Relaxed point defects in Y3Ni19B10 (C2/m)

Each is one defect in a periodic cell, named by the atoms that it adds and removes. Nearby atoms may have rearranged, and its site needn't be the most stable one. Unless it was free, the lattice is the bulk crystal's, which may come from another functional.

One interstitial C atom (B20CNi38Y6), relaxed in r2SCAN with the lattice free:
65
Lattice="0.0094 8.6819 -0.0201 -6.512 -13.0164 -5.7664 -0.1572 17.3368 11.4635" pbc="T T T"
Y -6.492 -4.327 -5.751
B -6.5 -7.724 -5.698
Y -4.859 -0.043 -3.536
B -4.991 -5.954 -3.262
B -5.055 -2.792 -3.332
Ni -4.437 -4.365 -1.767
Ni -6.205 -2.105 -1.765
Ni -6.176 -6.603 -1.733
Ni -3.755 -2.07 -1.736
Ni -3.69 2.036 -1.725
Ni -2.362 0.02 -1.558
Ni -4.987 0.006 -0.715
Ni -1.696 2.187 -0.433
Ni -1.664 6.524 -0.41
B -3.377 3.444 -0.188
B -3.375 5.243 -0.192
Y -6.539 4.317 -0.059
B -0.039 3.352 0
B -3.251 0.902 0.138
B -3.279 -0.912 0.16
Ni -4.924 -2.163 0.415
Ni -4.924 2.16 0.438
Ni -1.671 4.352 0.692
Ni -4.2 4.351 1.518
Ni -2.92 2.29 1.706
Ni -2.915 6.395 1.709
Ni -0.416 6.422 1.743
Ni -2.168 8.681 1.676
Ni -0.447 10.928 1.718
Y -4.956 8.669 2.197
B -5.063 5.939 2.433
B -4.946 2.738 2.464
Ni -6.605 4.431 2.82
Ni -0.072 8.668 2.876
B -1.616 10.253 3.249
B -1.611 7.064 3.262
Y -1.694 4.321 3.523
Ni -6.283 6.622 3.941
Ni -4.478 4.297 3.984
Ni -3.77 6.599 3.982
Ni -6.051 10.71 4.033
Ni -3.669 10.698 3.992
Ni -2.433 8.646 4.172
Ni -5.043 8.65 4.995
Ni -1.747 10.819 5.343
Ni -1.766 15.184 5.291
B -3.454 13.872 5.521
B -3.431 12.076 5.562
B -0.083 11.993 5.735
B -3.375 7.739 5.801
B -3.345 9.569 5.828
B -0.103 14.089 5.791
Ni -5.092 6.468 6.045
Ni -4.973 10.788 6.177
Ni -1.716 13.015 6.43
Ni -4.339 12.95 7.227
Ni -3.182 14.996 7.293
Ni -2.247 17.345 7.292
Ni -0.505 19.617 7.431
Ni -2.992 10.946 7.474
Ni -0.533 15.136 7.556
B -2.267 15.765 8.688
B -1.696 18.998 8.989
Y -1.806 13.041 9.233
C -1.033 16.028 9.491
